Relaxed structures: P63/mmc Ti3Al(10-10) on R3m GeTe(11-20)

4 cells of Ti3Al(10-10) on 4 of GeTe(11-20), with [1-21-3] along [1-100]; the film is strained by +1.3% and −3.6% in the plane and +1.6% along its normal. The learned potential PET-MAD placed the film on the substrate, for up to three pairs of terminations. DFT then relaxed up to 6 Å on each side of the interface, with the rest of the substrate held and the rest of the film rigid, and the same atoms of each slab alone.

The interface (24 Al, 44 Ge, 44 Te and 72 Ti atoms), relaxed in r2SCAN+rVV10:
184
Lattice="-4.0385 6.0019 0 -13.2395 -6.0019 0 0 0 50.4" pbc="T T F"
Te -13.454 -3.241 6.905
Te -9.135 -3.241 6.905
Te -8.854 2.761 6.905
Te -4.534 2.761 6.905
Ge -13.258 0.068 7.174
Ge -8.939 0.068 7.174
Ge -4.619 0.068 7.174
Ge -0.3 0.068 7.174
Ge -11.16 -3.065 8.785
Ge -6.84 -3.065 8.785
Ge -6.559 2.937 8.785
Ge -2.24 2.937 8.785
Te -15.475 -0.219 8.978
Te -11.156 -0.219 8.978
Te -6.836 -0.219 8.978
Te -2.517 -0.219 8.978
Te -13.417 -3.207 11.171
Te -9.098 -3.207 11.171
Te -8.817 2.795 11.171
Te -4.497 2.795 11.171
Ge -13.045 0.078 11.25
Ge -8.726 0.078 11.25
Ge -4.406 0.078 11.25
Ge -0.087 0.078 11.25
Ge -10.958 -3.014 13.235
Te -15.426 -0.207 13.235
Te -11.106 -0.207 13.235
Te -6.787 -0.207 13.235
Te -2.467 -0.207 13.235
Ge -10.677 2.988 13.235
Ge -6.358 2.988 13.235
Ge -2.038 2.988 13.235
Te -13.407 -3.208 15.323
Te -9.087 -3.208 15.323
Ge -12.977 -0.013 15.323
Ge -8.658 -0.013 15.323
Ge -4.338 -0.013 15.323
Te -8.806 2.794 15.323
Te -4.487 2.794 15.323
Ge -4.057 5.989 15.323
Ge -10.958 -3.014 17.412
Te -15.426 -0.207 17.412
Te -11.106 -0.207 17.412
Te -6.787 -0.207 17.412
Te -2.467 -0.207 17.412
Ge -10.677 2.988 17.412
Ge -6.358 2.988 17.412
Ge -2.038 2.988 17.412
Te -13.407 -3.208 19.5
Te -9.087 -3.208 19.5
Ge -12.977 -0.013 19.5
Ge -8.658 -0.013 19.5
Ge -4.338 -0.013 19.5
Te -8.806 2.794 19.5
Te -4.487 2.794 19.5
Ge -4.057 5.989 19.5
Ge -10.958 -3.014 21.588
Te -15.426 -0.207 21.588
Te -11.106 -0.207 21.588
Te -6.787 -0.207 21.588
Te -2.467 -0.207 21.588
Ge -10.677 2.988 21.588
Ge -6.358 2.988 21.588
Ge -2.038 2.988 21.588
Ge -4.31 -0.058 23.722
Te -4.385 2.792 23.7
Te -13.333 -3.214 23.764
Te -9.149 -3.206 23.755
Ge -13.158 -0.061 23.802
Te -8.899 2.819 23.775
Ge -8.993 -0.026 23.874
Ge -4.089 5.926 23.875
Ge -6.495 3.03 25.519
Ge -11.165 -2.919 25.632
Te -2.329 -0.251 25.649
Ge -6.864 -2.859 25.687
Te -11.183 -0.194 25.749
Ge -2.106 3.095 25.692
Te -15.407 -0.217 25.846
Te -7.043 -0.134 25.829
Te -4.401 2.036 27.588
Te -8.959 3.725 27.708
Te -13.649 -2.914 28.503
Te -13.329 1.776 28.58
Ge -7.51 -0.092 28.71
Ge -9.963 0.577 28.722
Ge -2.893 -0.951 28.918
Ge -4.345 4.302 28.856
Ti -6.856 -2.905 29.751
Ti -12.078 -0.748 29.941
Ti -14.85 -0.456 29.866
Ti -2.816 1.465 29.937
Ti -13.533 -5.42 29.999
Ti -9.432 -1.722 30.043
Ti -8.198 2.457 30.003
Ti -5.601 1.927 30.083
Al -11.463 -3.606 30.847
Al -4.772 -0.709 30.948
Ti -14.138 -2.89 31.245
Ti -7.405 -0.024 31.249
Al -10.168 0.815 31.218
Al -3.53 3.864 31.185
Ti -6.167 4.536 31.236
Ti -12.88 1.562 31.289
Ti -16.106 0.2 32.343
Ti -10.859 -1.499 32.434
Ti -9.544 3.126 32.429
Ti -4.205 1.562 32.453
Al -13.497 -0.68 32.648
Al -1.547 0.83 32.628
Al -8.158 -2.203 32.668
Al -6.881 2.315 32.654
Ti -10.134 -4.047 33.596
Ti -12.828 -3.317 33.595
Ti -15.47 -2.54 33.611
Ti -3.498 -1.068 33.6
Ti -6.164 -0.291 33.6
Ti -8.824 0.427 33.578
Ti -11.517 1.168 33.61
Ti -4.888 4.202 33.603
Ti -13.457 -5.55 35.194
Ti -6.838 -2.549 35.194
Ti -9.487 -1.809 35.196
Ti -12.167 -1.049 35.194
Ti -14.816 -0.309 35.196
Ti -2.867 1.192 35.196
Ti -5.547 1.952 35.194
Ti -8.196 2.692 35.196
Al -14.137 -2.93 36.055
Al -7.518 0.07 36.055
Al -12.847 1.571 36.055
Al -6.227 4.572 36.055
Ti -11.473 -3.678 36.157
Ti -4.853 -0.677 36.157
Ti -10.182 0.823 36.157
Ti -3.562 3.824 36.157
Ti -8.162 -2.179 37.635
Ti -13.491 -0.679 37.635
Ti -1.542 0.822 37.635
Ti -6.872 2.322 37.635
Al -10.825 -1.428 37.737
Al -16.154 0.073 37.737
Al -4.206 1.573 37.737
Al -9.535 3.074 37.737
Ti -10.15 -4.048 38.597
Ti -12.799 -3.31 38.597
Ti -15.479 -2.547 38.597
Ti -3.531 -1.047 38.597
Ti -6.179 -0.309 38.597
Ti -8.86 0.454 38.597
Ti -11.508 1.192 38.597
Ti -4.888 4.193 38.597
Ti -13.443 -5.555 40.235
Ti -6.824 -2.554 40.235
Ti -9.497 -1.801 40.233
Ti -12.153 -1.054 40.235
Ti -14.826 -0.301 40.233
Ti -2.877 1.2 40.233
Ti -5.533 1.947 40.235
Ti -8.206 2.7 40.233
Al -11.473 -3.679 41.075
Al -4.853 -0.678 41.075
Al -10.182 0.823 41.075
Al -3.562 3.823 41.075
Ti -14.135 -2.923 41.244
Ti -7.515 0.078 41.244
Ti -12.845 1.578 41.244
Ti -6.225 4.579 41.244
Ti -10.826 -1.431 42.609
Ti -16.155 0.07 42.609
Ti -4.206 1.57 42.609
Ti -9.536 3.071 42.609
Al -8.161 -2.175 42.813
Al -13.491 -0.674 42.813
Al -1.542 0.826 42.813
Al -6.871 2.327 42.813
Ti -10.237 -4.024 43.538
Ti -12.706 -3.329 43.539
Ti -15.566 -2.523 43.538
Ti -3.617 -1.023 43.538
Ti -6.086 -0.328 43.539
Ti -8.946 0.478 43.538
Ti -11.415 1.173 43.539
Ti -4.795 4.174 43.539

The strained slab of P63/mmc Ti3Al(10-10) alone (24 Al and 72 Ti atoms), relaxed in r2SCAN+rVV10:
96
Lattice="-4.0385 6.0019 0 -13.2395 -6.0019 0 0 0 26.88" pbc="T T F"
Ti -13.551 -5.506 6.815
Ti -6.932 -2.505 6.815
Ti -9.407 -1.804 6.814
Ti -12.261 -1.005 6.815
Ti -14.736 -0.304 6.814
Ti -2.787 1.197 6.814
Ti -5.641 1.996 6.815
Ti -8.116 2.697 6.814
Al -11.479 -3.656 7.482
Al -4.859 -0.655 7.482
Al -10.188 0.846 7.482
Al -3.568 3.847 7.482
Ti -14.144 -2.906 7.735
Ti -7.524 0.095 7.735
Ti -12.853 1.596 7.735
Ti -6.234 4.596 7.735
Ti -10.833 -1.404 9.075
Ti -16.163 0.097 9.075
Ti -4.214 1.597 9.075
Ti -9.543 3.098 9.075
Al -8.169 -2.156 9.26
Al -13.499 -0.655 9.26
Al -1.55 0.845 9.26
Al -6.879 2.346 9.26
Ti -10.136 -4.032 10.091
Ti -12.823 -3.281 10.091
Ti -15.466 -2.532 10.091
Ti -3.517 -1.031 10.091
Ti -6.203 -0.28 10.091
Ti -8.846 0.469 10.091
Ti -11.532 1.221 10.091
Ti -4.913 4.222 10.091
Ti -13.465 -5.528 11.738
Ti -6.845 -2.527 11.738
Ti -9.494 -1.787 11.739
Ti -12.174 -1.026 11.738
Ti -14.823 -0.287 11.739
Ti -2.874 1.214 11.739
Ti -5.554 1.975 11.738
Ti -8.203 2.714 11.739
Al -14.145 -2.908 12.598
Al -7.525 0.093 12.598
Al -12.854 1.593 12.598
Al -6.234 4.594 12.598
Ti -11.48 -3.656 12.7
Ti -4.86 -0.655 12.7
Ti -10.189 0.845 12.7
Ti -3.57 3.846 12.7
Ti -8.169 -2.157 14.179
Ti -13.499 -0.656 14.179
Ti -1.55 0.844 14.179
Ti -6.879 2.345 14.179
Al -10.833 -1.406 14.28
Al -16.162 0.095 14.28
Al -4.213 1.595 14.28
Al -9.542 3.096 14.28
Ti -10.158 -4.026 15.141
Ti -12.806 -3.288 15.141
Ti -15.487 -2.525 15.141
Ti -3.538 -1.025 15.141
Ti -6.186 -0.287 15.141
Ti -8.867 0.476 15.141
Ti -11.515 1.214 15.141
Ti -4.896 4.215 15.141
Ti -13.451 -5.533 16.778
Ti -6.831 -2.532 16.778
Ti -9.504 -1.779 16.776
Ti -12.16 -1.032 16.778
Ti -14.833 -0.278 16.776
Ti -2.884 1.222 16.776
Ti -5.54 1.969 16.778
Ti -8.213 2.723 16.776
Al -11.48 -3.657 17.618
Al -4.86 -0.656 17.618
Al -10.189 0.845 17.618
Al -3.57 3.845 17.618
Ti -14.142 -2.901 17.788
Ti -7.523 0.1 17.788
Ti -12.852 1.601 17.788
Ti -6.232 4.601 17.788
Ti -10.833 -1.408 19.153
Ti -16.163 0.092 19.153
Ti -4.214 1.593 19.153
Ti -9.543 3.093 19.153
Al -8.169 -2.153 19.357
Al -13.498 -0.652 19.357
Al -1.549 0.848 19.357
Al -6.878 2.349 19.357
Ti -10.244 -4.002 20.081
Ti -12.713 -3.307 20.083
Ti -15.573 -2.501 20.081
Ti -3.624 -1.001 20.081
Ti -6.093 -0.306 20.083
Ti -8.953 0.5 20.081
Ti -11.422 1.195 20.083
Ti -4.803 4.196 20.083

The interface (24 Al, 44 Ge, 44 Te and 72 Ti atoms), relaxed in r2SCAN+rVV10:
184
Lattice="-4.0385 6.0019 0 -13.2395 -6.0019 0 0 0 50.4" pbc="T T F"
Te -13.454 -3.241 6.869
Te -9.135 -3.241 6.869
Te -8.854 2.761 6.869
Te -4.534 2.761 6.869
Ge -13.258 0.068 7.138
Ge -8.939 0.068 7.138
Ge -4.619 0.068 7.138
Ge -0.3 0.068 7.138
Ge -11.16 -3.065 8.749
Ge -6.84 -3.065 8.749
Ge -6.559 2.937 8.749
Ge -2.24 2.937 8.749
Te -15.475 -0.219 8.943
Te -11.156 -0.219 8.943
Te -6.836 -0.219 8.943
Te -2.517 -0.219 8.943
Te -13.417 -3.207 11.136
Te -9.098 -3.207 11.136
Te -8.817 2.795 11.136
Te -4.497 2.795 11.136
Ge -13.045 0.078 11.215
Ge -8.726 0.078 11.215
Ge -4.406 0.078 11.215
Ge -0.087 0.078 11.215
Ge -10.958 -3.014 13.199
Te -15.426 -0.207 13.199
Te -11.106 -0.207 13.199
Te -6.787 -0.207 13.199
Te -2.467 -0.207 13.199
Ge -10.677 2.988 13.199
Ge -6.358 2.988 13.199
Ge -2.038 2.988 13.199
Te -13.407 -3.208 15.288
Te -9.087 -3.208 15.288
Ge -12.977 -0.013 15.288
Ge -8.658 -0.013 15.288
Ge -4.338 -0.013 15.288
Te -8.806 2.794 15.288
Te -4.487 2.794 15.288
Ge -4.057 5.989 15.288
Ge -10.958 -3.014 17.376
Te -15.426 -0.207 17.376
Te -11.106 -0.207 17.376
Te -6.787 -0.207 17.376
Te -2.467 -0.207 17.376
Ge -10.677 2.988 17.376
Ge -6.358 2.988 17.376
Ge -2.038 2.988 17.376
Te -13.407 -3.208 19.464
Te -9.087 -3.208 19.464
Ge -12.977 -0.013 19.464
Ge -8.658 -0.013 19.464
Ge -4.338 -0.013 19.464
Te -8.806 2.794 19.464
Te -4.487 2.794 19.464
Ge -4.057 5.989 19.464
Ge -10.958 -3.014 21.553
Te -15.426 -0.207 21.553
Te -11.106 -0.207 21.553
Te -6.787 -0.207 21.553
Te -2.467 -0.207 21.553
Ge -10.677 2.988 21.553
Ge -6.358 2.988 21.553
Ge -2.038 2.988 21.553
Te -13.407 -3.253 23.684
Te -9.067 -3.253 23.715
Ge -8.708 -0.102 23.719
Ge -4.38 -0.101 23.694
Te -4.52 2.746 23.704
Te -8.757 2.763 23.705
Ge -4.149 5.869 23.729
Ge -13.153 -0.115 23.798
Ge -2.217 2.998 25.549
Ge -11.095 -3.019 25.612
Ge -6.718 -2.987 25.637
Te -2.429 -0.28 25.633
Te -15.496 -0.301 25.724
Te -6.789 -0.248 25.714
Ge -6.525 3.015 25.655
Te -11.148 -0.275 25.784
Te -13.524 -3.755 27.76
Te -9.011 -2.961 27.922
Ge -8.501 -0.334 28.088
Te -9.119 3.341 28.197
Te -4.625 2.394 28.266
Ge -11.824 -0.94 28.5
Ge -2.259 0.515 28.591
Ge -14.259 -0.103 28.686
Ti -4.768 -0.197 29.447
Ti -11.412 -3.503 29.493
Ti -10.107 1.1 29.567
Ti -3.479 4.502 29.586
Al -14.065 -2.342 30.077
Al -7.399 0.544 30.1
Al -6.237 4.693 30.116
Al -12.841 1.627 30.172
Ti -6.948 -2.178 30.343
Ti -13.69 -5.106 30.528
Ti -9.5 -1.498 30.586
Ti -3.02 1.736 30.902
Ti -5.513 2.279 30.904
Ti -8.436 3.143 30.948
Ti -11.992 -0.766 31.015
Ti -15.124 0.174 31.11
Ti -5.875 -0.135 32.23
Ti -12.568 -3.12 32.304
Ti -11.181 1.592 32.274
Ti -4.541 4.516 32.299
Ti -8.678 0.713 32.424
Ti -9.955 -3.654 32.461
Ti -15.234 -2.257 32.534
Ti -3.294 -0.724 32.489
Al -7.957 -1.852 33.222
Al -13.303 -0.335 33.301
Al -1.361 1.121 33.256
Al -6.683 2.618 33.284
Ti -4.021 1.888 33.449
Ti -10.676 -1.094 33.459
Ti -15.935 0.382 33.504
Ti -9.3 3.374 33.451
Ti -13.917 -2.621 34.871
Ti -7.298 0.38 34.871
Ti -12.627 1.881 34.871
Ti -6.007 4.882 34.871
Al -11.252 -3.37 34.973
Al -4.632 -0.369 34.973
Al -9.961 1.131 34.973
Al -3.341 4.132 34.973
Ti -13.225 -5.252 35.833
Ti -6.605 -2.251 35.833
Ti -9.286 -1.489 35.833
Ti -11.934 -0.751 35.833
Ti -14.615 0.012 35.833
Ti -2.666 1.512 35.833
Ti -5.314 2.25 35.833
Ti -7.995 3.013 35.833
Ti -9.928 -3.741 37.482
Ti -12.577 -3.001 37.484
Ti -15.258 -2.24 37.482
Ti -3.309 -0.74 37.482
Ti -5.958 0 37.484
Ti -8.638 0.761 37.482
Ti -11.287 1.5 37.484
Ti -4.667 4.501 37.484
Al -10.608 -1.122 38.343
Al -15.938 0.379 38.343
Al -3.989 1.879 38.343
Al -9.318 3.38 38.343
Ti -7.944 -1.869 38.445
Ti -13.273 -0.369 38.445
Ti -1.324 1.132 38.445
Ti -6.653 2.632 38.445
Ti -11.253 -3.37 39.914
Ti -4.634 -0.369 39.914
Ti -9.963 1.131 39.914
Ti -3.343 4.132 39.914
Al -13.918 -2.618 40.008
Al -7.299 0.383 40.008
Al -12.628 1.883 40.008
Al -6.008 4.884 40.008
Ti -13.219 -5.252 40.892
Ti -6.599 -2.251 40.892
Ti -9.296 -1.485 40.896
Ti -11.928 -0.75 40.892
Ti -14.625 0.015 40.896
Ti -2.676 1.516 40.896
Ti -5.309 2.251 40.892
Ti -8.005 3.016 40.896
Ti -9.904 -3.744 42.484
Ti -12.583 -2.996 42.477
Ti -15.233 -2.244 42.484
Ti -3.284 -0.743 42.484
Ti -5.964 0.005 42.477
Ti -8.614 0.758 42.484
Ti -11.293 1.505 42.477
Ti -4.673 4.506 42.477
Al -7.943 -1.867 43.325
Al -13.273 -0.366 43.325
Al -1.324 1.134 43.325
Al -6.653 2.635 43.325
Ti -10.611 -1.118 43.45
Ti -15.94 0.382 43.45
Ti -3.991 1.883 43.45
Ti -9.32 3.383 43.45

The strained slab of P63/mmc Ti3Al(10-10) alone (24 Al and 72 Ti atoms), relaxed in r2SCAN+rVV10:
96
Lattice="-4.0385 6.0019 0 -13.2395 -6.0019 0 0 0 26.88" pbc="T T F"
Ti -11.432 -3.443 6.648
Ti -4.812 -0.443 6.648
Ti -10.142 1.058 6.648
Ti -3.522 4.059 6.648
Al -14.097 -2.693 6.789
Al -7.477 0.308 6.789
Al -12.806 1.809 6.789
Al -6.186 4.81 6.79
Ti -13.396 -5.329 7.609
Ti -6.777 -2.328 7.609
Ti -9.467 -1.558 7.607
Ti -12.106 -0.827 7.609
Ti -14.796 -0.057 7.607
Ti -2.847 1.443 7.607
Ti -5.486 2.174 7.609
Ti -8.176 2.944 7.607
Ti -10.119 -3.815 9.245
Ti -12.746 -3.071 9.246
Ti -15.448 -2.314 9.245
Ti -3.499 -0.814 9.245
Ti -6.127 -0.07 9.246
Ti -8.829 0.687 9.245
Ti -11.456 1.431 9.245
Ti -4.836 4.431 9.246
Al -8.124 -1.942 10.061
Al -13.453 -0.442 10.061
Al -1.504 1.059 10.061
Al -6.833 2.559 10.061
Ti -10.788 -1.192 10.206
Ti -16.118 0.309 10.206
Ti -4.169 1.809 10.206
Ti -9.498 3.31 10.206
Ti -14.097 -2.693 11.656
Ti -7.477 0.308 11.656
Ti -12.806 1.808 11.656
Ti -6.186 4.809 11.656
Al -11.431 -3.442 11.758
Al -4.811 -0.441 11.758
Al -10.14 1.059 11.758
Al -3.52 4.06 11.758
Ti -13.404 -5.324 12.618
Ti -6.784 -2.324 12.618
Ti -9.465 -1.561 12.618
Ti -12.113 -0.823 12.618
Ti -14.794 -0.06 12.618
Ti -2.845 1.44 12.618
Ti -5.494 2.178 12.618
Ti -8.175 2.941 12.618
Ti -10.108 -3.813 14.267
Ti -12.757 -3.073 14.269
Ti -15.437 -2.313 14.267
Ti -3.488 -0.812 14.267
Ti -6.137 -0.072 14.269
Ti -8.817 0.688 14.267
Ti -11.466 1.428 14.269
Ti -4.846 4.429 14.269
Al -10.787 -1.194 15.128
Al -16.117 0.307 15.128
Al -4.168 1.807 15.128
Al -9.497 3.308 15.128
Ti -8.123 -1.942 15.23
Ti -13.452 -0.441 15.23
Ti -1.503 1.06 15.23
Ti -6.832 2.56 15.23
Ti -11.433 -3.442 16.699
Ti -4.813 -0.442 16.699
Ti -10.142 1.059 16.699
Ti -3.522 4.06 16.699
Al -14.098 -2.69 16.793
Al -7.478 0.311 16.793
Al -12.807 1.811 16.793
Al -6.187 4.812 16.793
Ti -13.398 -5.324 17.677
Ti -6.778 -2.323 17.677
Ti -9.475 -1.558 17.68
Ti -12.108 -0.823 17.677
Ti -14.804 -0.057 17.68
Ti -2.855 1.443 17.68
Ti -5.488 2.178 17.677
Ti -8.184 2.944 17.68
Ti -10.083 -3.816 19.268
Ti -12.762 -3.069 19.262
Ti -15.412 -2.316 19.268
Ti -3.464 -0.815 19.268
Ti -6.143 -0.068 19.262
Ti -8.793 0.685 19.268
Ti -11.472 1.433 19.262
Ti -4.852 4.434 19.262
Al -8.122 -1.939 20.11
Al -13.452 -0.439 20.11
Al -1.503 1.062 20.11
Al -6.832 2.562 20.11
Ti -10.79 -1.19 20.235
Ti -16.119 0.31 20.235
Ti -4.17 1.811 20.235
Ti -9.499 3.311 20.235
